Relaxed point defects in Ge2Li4ZnTeSe6 (Cc)

Each is one defect in a periodic cell, named by the atoms that it adds and removes. Nearby atoms may have rearranged, and its site needn't be the most stable one. Unless it was free, the lattice is the bulk crystal's, which may come from another functional.

One interstitial Se atom (Ge8Li16Se25Te4Zn4, charge -1, atomic moments summing to 0.6 μB), loosely relaxed in r2SCAN+rVV10:
57
Lattice="-9.1024 -3.473 0.0294 0.7603 0 -10.6174 9.1024 -10.419 -0.0294" pbc="T T T"
Se 4.098 -7.93 -10.434
Se -5.055 -4.527 -10.27
Ge 4.616 -5.699 -10.07
Ge -4.392 -2.316 -9.961
Se -1.18 -5.768 -9.769
Se 7.975 -9.213 -9.69
Zn -0.72 -8.184 -9.609
Zn -0.72 -1.18 -9.109
Te 2.7 -11.368 -8.982
Te 2.551 -4.59 -8.83
Se -2.765 -8.965 -8.44
Se -2.73 -2.218 -8.238
Li 3.513 -8.363 -8.101
Li -5.908 -5.414 -8.124
Se 1.064 -8.594 -8.013
Li 6.957 -7.882 -7.666
Li -2.078 -4.596 -7.595
Se 0.974 -1.133 -7.292
Li 1.598 -6.171 -6.652
Li 1.662 -12.654 -6.637
Se 5.137 -9.356 -6.62
Se -4.066 -5.747 -6.515
Se -0.329 -7.793 -6.275
Li 5.648 -11.698 -6.053
Li -3.309 -8.107 -6.01
Se -0.399 -11.473 -5.817
Se -0.25 -4.513 -5.766
Se 3.749 -6.033 -5.361
Ge 0.296 -2.256 -5.324
Se -5.481 -2.355 -5.068
Ge 4.361 -8.208 -4.75
Ge -4.792 -4.538 -4.674
Ge -0.194 -9.409 -4.512
Se -1.555 -1.186 -4.353
Zn 8.028 -9.248 -3.913
Se -2.085 -7.877 -3.793
Zn -1.226 -5.591 -3.721
Te 2.281 -2.355 -3.624
Te 2.315 -9.266 -3.545
Li 2.821 -5.077 -3.208
Se 5.977 -8.33 -2.985
Li 2.839 -11.891 -2.891
Se -3.233 -4.532 -2.876
Li -2.462 -2.263 -2.236
Li -2.903 -9.5 -2.096
Se 0.628 -12.781 -2.034
Se 0.602 -5.638 -2.031
Se -4.69 -7.991 -1.325
Li 1.336 -7.954 -1.293
Se 4.664 -11.574 -1.248
Li -7.694 -4.588 -1.243
Se -0.701 -9.479 -0.888
Li 5.273 -9.231 -0.721
Li -3.906 -5.69 -0.748
Se -0.634 -2.354 -0.484
Ge -0.043 -11.62 -0.093
Ge -0.082 -4.606 -0.029

One interstitial Te atom (Ge8Li16Se24Te5Zn4, charge -2), loosely relaxed in r2SCAN+rVV10:
57
Lattice="-9.1024 -3.473 0.0294 0.7603 0 -10.6174 9.1024 -10.419 -0.0294" pbc="T T T"
Se 4.136 -7.94 -10.554
Se -5.012 -4.529 -10.327
Ge 4.652 -5.727 -10.09
Ge -4.372 -2.313 -9.964
Se 7.976 -9.194 -9.705
Se -1.181 -5.757 -9.748
Zn -0.672 -8.174 -9.392
Zn -0.718 -1.154 -9.124
Te 2.704 -11.392 -8.984
Te 2.571 -4.63 -8.828
Se -2.823 -8.935 -8.366
Li 3.459 -8.641 -8.336
Li -5.873 -5.463 -8.202
Se -2.708 -2.216 -8.239
Se 1.089 -8.547 -7.835
Li 7.041 -7.837 -7.616
Li -2.001 -4.579 -7.567
Se 1.017 -1.227 -7.357
Li 1.797 -12.817 -6.737
Se 5.139 -9.29 -6.695
Li 1.567 -6.277 -6.707
Se -4.063 -5.615 -6.539
Li 5.629 -11.633 -6.097
Li -3.574 -8.024 -5.965
Se -0.194 -11.667 -5.949
Te -0.661 -7.872 -5.865
Se -0.212 -4.573 -5.715
Ge 0.335 -2.301 -5.362
Se 3.615 -6.052 -5.285
Se -5.487 -2.276 -5.064
Ge 4.299 -8.23 -4.794
Ge -4.762 -4.438 -4.664
Se -1.545 -1.252 -4.417
Ge -0.221 -9.863 -4.255
Zn 8.017 -9.33 -4.099
Se -2.448 -7.569 -3.753
Te -6.781 -5.79 -3.608
Zn -1.329 -5.467 -3.606
Te 2.353 -9.363 -3.541
Se 6.011 -8.332 -3.11
Li 2.83 -5.044 -3.134
Li 2.859 -11.925 -2.848
Se -3.281 -4.279 -2.812
Li -2.716 -9.488 -2.272
Li -2.413 -2.074 -2.202
Se 0.58 -12.755 -2.06
Se 0.582 -5.62 -2.026
Li 1.337 -7.971 -1.369
Se -4.587 -8.042 -1.343
Li -7.684 -4.546 -1.268
Se 4.663 -11.506 -1.215
Se -0.726 -9.402 -0.762
Li 5.34 -9.16 -0.804
Li -3.852 -5.713 -0.813
Se -0.6 -2.343 -0.475
Ge -0.051 -11.579 -0.11
Ge -0.074 -4.611 -0.004

One interstitial Te atom (Ge8Li16Se24Te5Zn4, charge -1, atomic moments summing to 0.6 μB), loosely relaxed in r2SCAN+rVV10:
57
Lattice="-9.1024 -3.473 0.0294 0.7603 0 -10.6174 9.1024 -10.419 -0.0294" pbc="T T T"
Se 4.118 -7.91 -10.55
Se -5.056 -4.54 -10.264
Ge 4.61 -5.694 -10.087
Ge -4.393 -2.335 -9.942
Se -1.222 -5.719 -9.771
Se 7.962 -9.205 -9.665
Zn -0.768 -8.149 -9.633
Zn -0.726 -1.174 -9.101
Te 2.679 -11.413 -8.973
Te 2.577 -4.52 -8.863
Se -2.801 -8.942 -8.431
Li 3.556 -8.758 -8.346
Se 1.156 -8.363 -8.167
Se -2.731 -2.217 -8.222
Li -5.888 -5.374 -8.103
Li 6.962 -7.84 -7.646
Li -2.042 -4.586 -7.547
Se 0.98 -1.12 -7.301
Li 1.752 -6.119 -6.765
Li 1.694 -12.68 -6.627
Se 5.142 -9.32 -6.628
Se -4.049 -5.749 -6.502
Te -0.395 -7.749 -6.243
Li 5.646 -11.663 -6.056
Li -3.39 -8.13 -5.953
Se -0.37 -11.532 -5.828
Se -0.169 -4.512 -5.756
Ge 0.305 -2.234 -5.329
Se 3.714 -6.017 -5.243
Se -5.46 -2.343 -5.064
Ge 4.324 -8.213 -4.754
Ge -4.783 -4.528 -4.673
Ge -0.156 -9.53 -4.432
Se -1.563 -1.205 -4.354
Zn 8.011 -9.283 -3.936
Se -2.08 -7.875 -3.746
Zn -1.204 -5.571 -3.712
Te 2.282 -2.316 -3.602
Te 2.341 -9.333 -3.483
Li 2.798 -5.027 -3.13
Se 5.956 -8.383 -3.006
Li 2.844 -11.964 -2.869
Se -3.218 -4.517 -2.883
Li -2.471 -2.25 -2.23
Li -2.962 -9.561 -2.126
Se 0.594 -12.77 -2.024
Se 0.594 -5.629 -2.007
Se -4.651 -7.974 -1.324
Li 1.279 -7.958 -1.285
Se 4.651 -11.585 -1.226
Li -7.706 -4.567 -1.223
Se -0.761 -9.487 -0.9
Li -3.913 -5.667 -0.768
Li 5.299 -9.248 -0.723
Se -0.646 -2.333 -0.485
Ge -0.071 -11.605 -0.084
Ge -0.102 -4.585 -0.015

One interstitial Zn atom (Ge8Li16Se24Te4Zn5, charge +2), loosely relaxed in r2SCAN+rVV10:
57
Lattice="-9.1024 -3.473 0.0294 0.7603 0 -10.6174 9.1024 -10.419 -0.0294" pbc="T T T"
Se 4.076 -7.928 -10.441
Se -4.892 -4.402 -10.282
Ge 4.646 -5.717 -10.081
Ge -4.47 -2.079 -10.062
Se 7.902 -9.225 -9.726
Se -1.228 -5.827 -9.697
Zn -0.757 -8.366 -9.291
Zn -0.676 -1.154 -9.188
Te 2.562 -11.398 -8.951
Te 2.577 -4.544 -8.908
Zn -2.963 -4.507 -8.458
Se -2.838 -9.035 -8.274
Li 3.166 -8.685 -8.273
Se -2.79 -2.093 -8.315
Li -5.997 -5.388 -8.236
Li 6.884 -7.973 -7.682
Se 0.864 -8.055 -7.392
Se 0.961 -1.094 -7.354
Li -1.402 -6.675 -6.961
Se 4.947 -9.255 -6.668
Se -4.044 -5.812 -6.672
Li 1.688 -12.716 -6.626
Li 1.672 -5.789 -6.565
Li 5.699 -11.542 -6.046
Li -3.613 -8.273 -5.99
Se -0.345 -11.411 -5.899
Se -0.357 -4.417 -5.933
Ge 0.277 -9.205 -5.377
Ge 0.294 -2.206 -5.391
Se -5.386 -2.358 -5.169
Se 3.592 -5.938 -5.041
Ge 4.3 -8.137 -4.752
Ge -4.741 -4.528 -4.766
Se -1.551 -7.946 -4.51
Se -1.505 -1.088 -4.378
Zn 8.02 -9.131 -3.906
Zn -1.059 -5.556 -3.888
Te 2.342 -2.392 -3.754
Te 2.205 -9.319 -3.632
Li 2.779 -11.987 -3.011
Se 5.948 -8.213 -3.043
Se -3.143 -4.68 -3.033
Li 2.762 -5.093 -2.875
Li -2.659 -9.263 -2.472
Li -2.554 -2.3 -2.347
Se 0.578 -12.754 -2.02
Se 0.488 -5.725 -1.971
Se 4.579 -11.45 -1.381
Se -4.53 -8.002 -1.291
Li 1.311 -8.013 -1.294
Li -7.668 -4.641 -1.297
Li -3.835 -5.692 -0.864
Li 5.267 -9.12 -0.8
Se -0.743 -9.394 -0.691
Se -0.69 -2.361 -0.559
Ge -0.129 -11.611 -0.094
Ge -0.13 -4.574 -0.016

One interstitial Zn atom (Ge8Li16Se24Te4Zn5, charge +1, atomic moments summing to 0.6 μB), relaxed in r2SCAN+rVV10:
57
Lattice="-9.1024 -3.473 0.0294 0.7603 0 -10.6174 9.1024 -10.419 -0.0294" pbc="T T T"
Se 4.074 -7.932 -10.444
Se -4.939 -4.38 -10.294
Ge -4.478 -2.071 -10.064
Ge 4.691 -5.731 -10.031
Se 7.91 -9.223 -9.721
Se -1.339 -5.865 -9.621
Zn -0.795 -8.315 -9.281
Zn -0.667 -1.176 -9.238
Te 2.56 -11.38 -8.937
Te 2.7 -4.536 -8.898
Zn -3.022 -4.537 -8.473
Li 3.164 -8.663 -8.273
Se -2.792 -2.107 -8.33
Se -2.776 -9.173 -8.236
Li -5.985 -5.405 -8.222
Li 6.917 -8.058 -7.65
Se 0.869 -8.031 -7.381
Se 0.958 -1.106 -7.361
Li -1.443 -6.671 -6.971
Se 4.93 -9.26 -6.652
Li 1.711 -12.737 -6.625
Se -4.052 -5.795 -6.649
Li 1.705 -5.752 -6.596
Li 5.677 -11.562 -6.066
Li -3.647 -8.272 -6.065
Se -0.36 -4.408 -5.958
Se -0.314 -11.425 -5.892
Ge 0.272 -9.198 -5.388
Ge 0.293 -2.211 -5.386
Se -5.391 -2.365 -5.133
Se 3.603 -5.931 -5.024
Ge 4.295 -8.127 -4.738
Ge -4.748 -4.545 -4.722
Se -1.586 -7.971 -4.547
Se -1.519 -1.078 -4.402
Zn 8.021 -9.132 -3.906
Zn -1.036 -5.585 -3.918
Te 2.309 -2.388 -3.702
Te 2.205 -9.314 -3.636
Li 2.788 -11.956 -3.005
Se 5.952 -8.212 -3.035
Se -3.119 -4.695 -3.013
Li 2.776 -5.088 -2.857
Li -2.63 -9.259 -2.465
Li -2.559 -2.295 -2.362
Se 0.523 -5.76 -2.079
Se 0.589 -12.693 -2.029
Se 4.579 -11.431 -1.379
Se -4.494 -8.042 -1.274
Li 1.321 -7.988 -1.308
Li -7.715 -4.586 -1.296
Li 5.269 -9.107 -0.784
Li -3.853 -5.716 -0.834
Se -0.73 -9.366 -0.666
Se -0.707 -2.275 -0.633
Ge -0.133 -11.587 -0.085
Ge -0.139 -4.571 -0.058

One interstitial Ge atom (Ge9Li16Se24Te4Zn4, charge +4), loosely relaxed in r2SCAN+rVV10:
57
Lattice="-9.1024 -3.473 0.0294 0.7603 0 -10.6174 9.1024 -10.419 -0.0294" pbc="T T T"
Se 4.064 -7.959 -10.557
Se -5.075 -4.409 -10.19
Ge -4.399 -2.171 -10.136
Ge 4.868 -5.886 -9.978
Se -1.114 -5.945 -9.705
Se 8.032 -9.385 -9.606
Te 2.871 -4.197 -9.362
Zn -0.763 -1.351 -9.384
Zn -0.667 -8.333 -9.11
Te 2.661 -11.436 -8.938
Li 3.187 -8.773 -8.34
Se -2.816 -2.093 -8.316
Se -2.742 -9.173 -8.171
Li -2.179 -4.491 -7.951
Li 6.944 -8.105 -7.655
Li -5.309 -3.655 -7.749
Se 1.024 -1.441 -7.368
Se 0.995 -8.117 -7.34
Ge 2.667 -3.295 -6.813
Li 1.498 -12.773 -6.657
Se 4.94 -9.266 -6.685
Se -4.167 -5.854 -6.613
Li 1.348 -5.982 -6.173
Li 5.564 -11.594 -6.068
Li -3.454 -8.296 -5.933
Se -0.633 -4.467 -5.874
Se -0.371 -11.391 -5.84
Ge 0.312 -9.194 -5.351
Ge -0.018 -2.248 -5.317
Se -5.534 -2.565 -5.184
Se 3.566 -5.887 -5.033
Ge 4.309 -8.141 -4.79
Ge -4.854 -4.69 -4.593
Se -1.541 -8.083 -4.387
Se -1.656 -0.958 -4.36
Te 2.257 -2.96 -4.042
Zn 7.986 -8.972 -3.824
Zn -1.196 -5.749 -3.818
Te 2.244 -9.289 -3.611
Li 2.764 -11.956 -3.009
Se 5.873 -8.139 -2.996
Se -3.256 -4.82 -2.895
Li 3.14 -6.347 -2.389
Li -2.652 -2.378 -2.431
Li -2.581 -9.231 -2.339
Se 0.593 -5.756 -2.103
Se 0.573 -12.751 -2.034
Se 4.607 -11.459 -1.429
Li 1.105 -8.116 -1.258
Se -4.648 -7.988 -1.183
Li -7.803 -4.556 -1.062
Li 5.374 -9.201 -0.707
Se -0.744 -2.519 -0.712
Li -3.929 -5.657 -0.591
Se -0.812 -9.511 -0.517
Ge -0.196 -4.743 -0.155
Ge -0.07 -11.696 -0.025

One interstitial Ge atom (Ge9Li16Se24Te4Zn4, charge +2), loosely relaxed in r2SCAN+rVV10:
57
Lattice="-9.1024 -3.473 0.0294 0.7603 0 -10.6174 9.1024 -10.419 -0.0294" pbc="T T T"
Se 4.059 -8.211 -10.411
Se -5.123 -4.471 -10.327
Ge 4.664 -6.052 -9.979
Ge -4.317 -2.203 -10.026
Se 7.99 -9.341 -9.663
Se -1.174 -5.826 -9.616
Ge -4.099 -6.522 -9.188
Zn -0.739 -8.284 -9.118
Zn -0.63 -1.276 -9.137
Te 2.645 -11.568 -8.916
Te 2.657 -4.63 -8.88
Se -2.746 -2.155 -8.265
Se -2.802 -9.268 -8.222
Li 3.154 -8.907 -8.175
Li 6.938 -8.153 -7.617
Li -1.99 -4.487 -7.551
Li -5.528 -4.047 -7.646
Se 1.126 -1.425 -7.417
Se 0.941 -8.108 -7.318
Li 1.419 -12.905 -6.656
Se 4.964 -9.283 -6.564
Se -3.969 -5.825 -6.589
Li 1.787 -5.896 -6.454
Li 5.628 -11.602 -6.039
Li -3.432 -8.236 -5.985
Se -0.362 -11.41 -5.827
Se -0.213 -4.541 -5.812
Ge 0.351 -2.297 -5.366
Ge 0.3 -9.2 -5.327
Se -5.494 -2.514 -5.291
Se 3.739 -5.891 -4.96
Ge 4.329 -8.121 -4.671
Ge -4.798 -4.646 -4.695
Se -1.465 -1.093 -4.473
Se -1.538 -8.094 -4.338
Zn 8.004 -9.127 -3.86
Zn -1.073 -5.742 -3.879
Te 2.24 -9.327 -3.584
Te 2.292 -2.418 -3.598
Li 2.789 -12.003 -3.084
Se -3.094 -4.666 -3.055
Se 5.947 -8.272 -2.932
Li 2.794 -5.067 -2.833
Li -2.441 -2.301 -2.421
Li -2.579 -9.338 -2.305
Se 0.591 -12.706 -2.028
Se 0.553 -5.814 -1.987
Se 4.624 -11.622 -1.407
Li 1.279 -8.108 -1.265
Li -7.843 -4.589 -1.322
Se -4.551 -8.07 -1.075
Li -3.737 -5.577 -0.899
Li 5.344 -9.32 -0.729
Se -0.726 -9.422 -0.51
Se -0.699 -2.461 -0.549
Ge -0.103 -4.675 -0.056
Ge -0.094 -11.649 -0.044

One interstitial Ge atom (Ge9Li16Se24Te4Zn4, charge +3, atomic moments summing to 0.6 μB), relaxed in r2SCAN+rVV10:
57
Lattice="-9.1024 -3.473 0.0294 0.7603 0 -10.6174 9.1024 -10.419 -0.0294" pbc="T T T"
Se 3.966 -7.822 -10.575
Se -5.028 -4.449 -10.217
Ge 4.844 -5.728 -10.106
Ge -4.381 -2.21 -10.109
Se -1.091 -5.92 -9.756
Se 8.01 -9.358 -9.585
Te 2.828 -4.089 -9.438
Zn -0.727 -1.333 -9.234
Zn -0.676 -8.305 -9.137
Te 2.661 -11.464 -8.915
Li 3.199 -8.765 -8.355
Se -2.813 -2.147 -8.288
Se -2.793 -9.085 -8.242
Li -2.192 -4.564 -7.932
Li 6.909 -8.01 -7.667
Li -5.377 -3.819 -7.713
Se 0.978 -8.132 -7.343
Se 1.054 -1.466 -7.329
Ge 2.625 -3.501 -6.761
Li 1.447 -12.805 -6.665
Se 4.968 -9.297 -6.708
Se -4.229 -5.878 -6.569
Li 5.542 -11.626 -6.078
Li 1.378 -6.057 -6.063
Li -3.444 -8.276 -5.943
Se -0.562 -4.466 -5.905
Se -0.427 -11.421 -5.819
Ge 0.291 -9.228 -5.365
Ge 0.077 -2.264 -5.251
Se -5.557 -2.538 -5.211
Se 3.63 -5.924 -4.991
Ge 4.31 -8.181 -4.813
Ge -4.931 -4.682 -4.582
Se -1.534 -8.093 -4.368
Se -1.66 -1.01 -4.397
Zn -1.199 -5.725 -3.869
Zn 7.98 -9.065 -3.793
Te 2.186 -2.717 -3.689
Te 2.231 -9.327 -3.613
Li 2.779 -11.983 -2.999
Se 5.846 -8.271 -2.987
Se -3.23 -4.728 -2.965
Li -2.51 -9.388 -2.376
Li 3.176 -6.282 -2.418
Li -2.634 -2.323 -2.398
Se 0.607 -5.617 -2.176
Se 0.58 -12.78 -2.015
Se 4.596 -11.438 -1.38
Se -4.407 -8.038 -1.359
Li 1.039 -8.001 -1.339
Li -7.741 -4.628 -1.166
Li -3.883 -5.684 -0.705
Li 5.277 -9.163 -0.613
Se -0.771 -2.435 -0.64
Se -0.776 -9.515 -0.523
Ge -0.188 -4.673 -0.186
Ge -0.064 -11.706 -0.016

One interstitial Ge atom (Ge9Li16Se24Te4Zn4, charge +1, atomic moments summing to 0.6 μB), loosely relaxed in r2SCAN+rVV10:
57
Lattice="-9.1024 -3.473 0.0294 0.7603 0 -10.6174 9.1024 -10.419 -0.0294" pbc="T T T"
Se 4.059 -8.23 -10.427
Se -5.087 -4.499 -10.25
Ge -4.311 -2.226 -10.043
Ge 4.616 -6.055 -9.938
Se 7.993 -9.318 -9.656
Se -1.381 -5.846 -9.595
Zn -0.593 -1.271 -9.192
Zn -0.797 -8.224 -9.11
Ge -3.978 -6.587 -9.126
Te 2.647 -11.573 -8.926
Te 2.683 -4.7 -8.833
Se -2.729 -2.093 -8.284
Se -2.788 -9.315 -8.209
Li 3.134 -8.895 -8.203
Li 6.945 -8.174 -7.596
Li -1.99 -4.423 -7.575
Li -5.496 -4.09 -7.64
Se 1.144 -1.446 -7.416
Se 0.921 -8.1 -7.315
Li 1.436 -12.921 -6.68
Se 4.94 -9.271 -6.562
Se -3.903 -5.78 -6.573
Li 1.806 -5.898 -6.469
Li 5.614 -11.597 -6.052
Li -3.455 -8.229 -6.029
Se -0.345 -11.434 -5.82
Se -0.212 -4.542 -5.845
Ge 0.356 -2.309 -5.361
Ge 0.279 -9.205 -5.332
Se -5.491 -2.522 -5.301
Se 3.744 -5.882 -4.941
Ge 4.326 -8.11 -4.66
Ge -4.779 -4.652 -4.678
Se -1.474 -1.096 -4.492
Se -1.567 -8.107 -4.359
Zn 8.015 -9.149 -3.85
Zn -1.057 -5.752 -3.893
Te 2.233 -9.318 -3.6
Te 2.3 -2.39 -3.587
Li 2.782 -11.99 -3.11
Se -3.077 -4.662 -3.039
Se 5.956 -8.282 -2.929
Li 2.797 -5.05 -2.817
Li -2.436 -2.285 -2.407
Li -2.573 -9.344 -2.289
Se 0.563 -5.802 -2.063
Se 0.6 -12.688 -2.014
Se 4.603 -11.62 -1.429
Li 1.282 -8.06 -1.286
Li -7.814 -4.571 -1.26
Se -4.542 -8.125 -1.064
Li -3.807 -5.625 -0.922
Li 5.339 -9.331 -0.724
Se -0.692 -2.404 -0.602
Se -0.715 -9.385 -0.493
Ge -0.096 -11.616 -0.033
Ge -0.138 -4.697 -0.042

Se in place of one Li atom (Ge8Li15Se25Te4Zn4, charge +1), loosely relaxed in r2SCAN+rVV10:
56
Lattice="-9.1024 -3.473 0.0294 0.7603 0 -10.6174 9.1024 -10.419 -0.0294" pbc="T T T"
Ge 0.711 -11.725 -10.427
Se 4.039 -7.923 -10.36
Se -4.67 -4.374 -10.435
Ge 4.68 -5.699 -10.096
Ge -4.328 -2.101 -9.886
Se -1.129 -5.935 -9.714
Se 7.888 -9.3 -9.615
Zn -0.641 -8.302 -9.211
Te 2.624 -4.32 -9.09
Zn -0.773 -1.237 -9.025
Te 2.647 -11.617 -8.675
Se -2.805 -8.995 -8.321
Li -5.815 -5.099 -8.26
Li 3.292 -8.906 -8.195
Se -2.803 -2.132 -8.086
Li 6.849 -7.875 -7.769
Li -2.133 -4.588 -7.704
Se 1.027 -8.128 -7.372
Se 0.988 -1.175 -7.334
Li 1.76 -5.782 -6.785
Se -4.081 -5.82 -6.665
Se 5.128 -9.267 -6.466
Li 1.707 -12.896 -6.334
Se -0.25 -11.372 -6.105
Li -3.497 -8.154 -6.032
Se -0.268 -4.536 -5.959
Li 5.605 -11.675 -5.909
Ge 0.284 -9.166 -5.384
Ge 0.332 -2.324 -5.384
Se 3.614 -5.895 -5.128
Zn 7.319 -9.226 -4.854
Se -5.383 -2.46 -4.905
Ge -4.78 -4.717 -4.75
Ge 4.222 -8.069 -4.649
Se -1.546 -8.068 -4.409
Se -1.477 -1.173 -4.355
Zn -1.071 -5.677 -3.968
Te 2.199 -9.419 -3.612
Te 2.234 -2.312 -3.612
Se 5.983 -8.281 -3.069
Li 2.792 -4.945 -2.981
Se -3.116 -4.777 -3.048
Li 2.79 -12.29 -2.717
Li -2.883 -2.31 -2.516
Li -2.433 -9.405 -2.362
Se 0.57 -5.722 -2.097
Se 0.577 -13.145 -1.667
Se -4.419 -8.166 -1.392
Li 1.353 -8.013 -1.319
Se 4.518 -11.319 -1.207
Li -3.65 -5.891 -0.894
Li 5.298 -9.013 -0.728
Se -0.584 -9.547 -0.566
Se -1.158 -2.529 -0.507
Se -7.9 -4.609 -0.356
Ge -0.169 -4.682 -0.118

Se in place of one Li atom (Ge8Li15Se25Te4Zn4, charge +3), loosely relaxed in r2SCAN+rVV10:
56
Lattice="-9.1024 -3.473 0.0294 0.7603 0 -10.6174 9.1024 -10.419 -0.0294" pbc="T T T"
Ge 0.685 -4.764 -10.616
Ge 0.65 -11.592 -10.511
Se 4.052 -7.949 -10.424
Se -5.079 -4.47 -10.39
Ge 4.703 -5.753 -10.071
Ge -4.442 -2.107 -10.005
Se 7.899 -9.266 -9.684
Se -1.191 -5.849 -9.709
Zn -0.723 -8.24 -9.193
Zn -0.823 -1.163 -8.994
Te 2.625 -4.563 -8.922
Te 2.639 -11.437 -8.833
Se -2.807 -9.033 -8.291
Se -2.82 -2.357 -8.299
Li 3.276 -8.677 -8.195
Li -6.057 -5.405 -8.173
Li 6.901 -7.938 -7.648
Li -2.158 -4.747 -7.581
Se 0.956 -8.152 -7.38
Se 0.899 -1.133 -7.268
Se 5.052 -9.357 -6.631
Li 1.718 -5.899 -6.613
Li 1.751 -12.796 -6.527
Se -4.254 -5.834 -6.544
Li 5.702 -11.687 -6.048
Li -3.425 -8.134 -6.022
Se -0.253 -11.424 -5.923
Se -0.287 -4.549 -5.855
Ge 0.285 -9.18 -5.369
Ge 0.235 -2.317 -5.349
Se 3.747 -5.949 -5.184
Se -5.401 -2.384 -5.001
Ge 4.346 -8.16 -4.782
Ge -4.712 -4.55 -4.679
Se -1.553 -8.098 -4.374
Se -1.506 -1.16 -4.289
Zn 7.881 -9.167 -4.135
Zn -1.117 -5.744 -3.876
Te 2.342 -2.566 -3.692
Te 2.216 -9.199 -3.601
Se 5.949 -8.31 -3.02
Li 2.881 -11.796 -2.942
Li 2.915 -5.511 -2.881
Se -3.13 -4.752 -2.948
Li -2.59 -9.388 -2.376
Li -2.616 -2.38 -2.37
Se 0.598 -12.569 -2.029
Se 0.553 -5.692 -2.042
Se 4.665 -11.468 -1.284
Se -4.507 -8.088 -1.328
Se -7.813 -4.576 -1.32
Li 1.257 -7.981 -1.227
Li -3.792 -5.822 -0.799
Li 5.257 -9.1 -0.736
Se -0.718 -9.445 -0.598
Se -0.834 -2.458 -0.422

Se in place of one Li atom (Ge8Li15Se25Te4Zn4, charge -1), loosely relaxed in r2SCAN+rVV10:
56
Lattice="-9.1024 -3.473 0.0294 0.7603 0 -10.6174 9.1024 -10.419 -0.0294" pbc="T T T"
Ge 0.567 -4.763 -10.602
Se -4.638 -4.318 -10.508
Se 4.061 -8.021 -10.436
Ge 4.66 -5.813 -10.033
Ge -4.266 -2.068 -9.947
Se 7.937 -9.287 -9.838
Se -1.238 -5.878 -9.579
Zn -0.65 -1.15 -9.058
Zn -0.778 -8.238 -9.04
Te 2.6 -11.587 -8.938
Te 2.569 -4.64 -8.905
Li -5.966 -5.399 -8.549
Li 3.161 -8.922 -8.29
Se -2.869 -9.145 -8.213
Se -2.778 -1.922 -8.111
Li 6.937 -8.039 -7.764
Li -2.179 -4.375 -7.65
Se 0.974 -8.134 -7.302
Se 1.035 -1.199 -7.29
Se -4.131 -5.709 -6.757
Se 4.979 -9.156 -6.634
Li 1.663 -5.849 -6.558
Li 1.78 -12.804 -6.503
Se -0.31 -11.458 -5.976
Li -3.54 -8.041 -6.028
Li 5.488 -11.477 -5.904
Se -0.309 -4.439 -5.867
Ge 0.318 -9.26 -5.338
Ge 0.302 -2.212 -5.287
Se 3.606 -5.777 -5.041
Ge -4.816 -4.668 -4.809
Se -5.445 -2.417 -4.815
Ge 4.248 -8.005 -4.749
Se -1.53 -8.095 -4.411
Se -1.548 -1.074 -4.348
Zn 7.984 -9.102 -3.961
Zn -1.075 -5.717 -3.924
Te 2.332 -9.445 -3.681
Te -6.871 -5.696 -3.512
Se 5.95 -8.136 -3.065
Se -3.15 -4.826 -3.075
Li 2.709 -4.896 -2.887
Li -2.741 -2.378 -2.479
Se 0.642 -12.129 -2.282
Li -2.494 -9.291 -2.298
Li -6.219 -2.942 -2.257
Se 0.516 -5.78 -2.001
Se 4.507 -11.443 -1.375
Li 1.32 -8.116 -1.373
Se -4.516 -8.125 -1.268
Li 5.262 -9.138 -0.88
Li -3.658 -5.863 -0.837
Se -0.721 -9.314 -0.43
Se -1.104 -2.6 -0.441
Se 1.214 -1.393 -0.205
Ge -0.09 -11.592 -0.128

Se in place of one Li atom (Ge8Li15Se25Te4Zn4, charge -3), relaxed in r2SCAN+rVV10:
56
Lattice="-9.1024 -3.473 0.0294 0.7603 0 -10.6174 9.1024 -10.419 -0.0294" pbc="T T T"
Ge 0.573 -4.32 -10.615
Se -4.782 -4.429 -10.472
Se 4.277 -8.116 -10.449
Ge 4.847 -5.908 -9.874
Ge -4.345 -2.202 -9.947
Se 7.909 -9.085 -9.75
Se -1.248 -5.788 -9.561
Zn -0.701 -1.034 -9.3
Zn -0.689 -8.036 -9.018
Te 2.589 -11.575 -8.874
Te 2.766 -4.945 -8.791
Li -6.071 -5.676 -8.635
Li 3.218 -8.855 -8.318
Se -2.777 -1.925 -8.184
Se -2.587 -9.241 -8.133
Li -2.173 -4.393 -7.712
Li 7.03 -8.078 -7.582
Se 0.987 -1.253 -7.423
Se 1.068 -8.061 -7.23
Se -4.136 -5.693 -6.815
Se 4.977 -9.122 -6.574
Li 1.825 -12.911 -6.529
Li 1.801 -5.804 -6.419
Li -3.535 -8.057 -6.149
Li 5.45 -11.503 -6.016
Se -0.188 -11.484 -5.891
Se -0.32 -4.493 -5.911
Ge 0.292 -2.26 -5.399
Ge 0.367 -9.232 -5.312
Se 3.727 -5.741 -4.884
Ge -4.785 -4.724 -4.829
Se -5.414 -2.456 -4.797
Ge 4.249 -7.996 -4.663
Se -1.554 -1.073 -4.497
Se -1.537 -8.127 -4.431
Zn 7.978 -9.14 -3.944
Zn -0.992 -5.748 -3.879
Te 2.329 -9.44 -3.58
Te 2.232 -2.31 -3.601
Se -3.154 -4.889 -3.084
Se 5.977 -8.173 -3.014
Li -3.174 -2.322 -2.864
Li 2.771 -4.955 -2.721
Se 0.585 -12.05 -2.261
Li -2.413 -9.283 -2.244
Li -6.522 -3.199 -2.114
Se 0.532 -5.705 -2.036
Se 4.213 -11.523 -1.383
Li 1.447 -7.904 -1.268
Se -4.413 -8.175 -1.148
Li 5.372 -9.377 -0.899
Se -1.536 -2.094 -0.854
Li -3.663 -5.85 -0.734
Se -0.586 -9.184 -0.395
Se 0.8 -1.384 -0.368
Ge -0.095 -11.483 -0.088
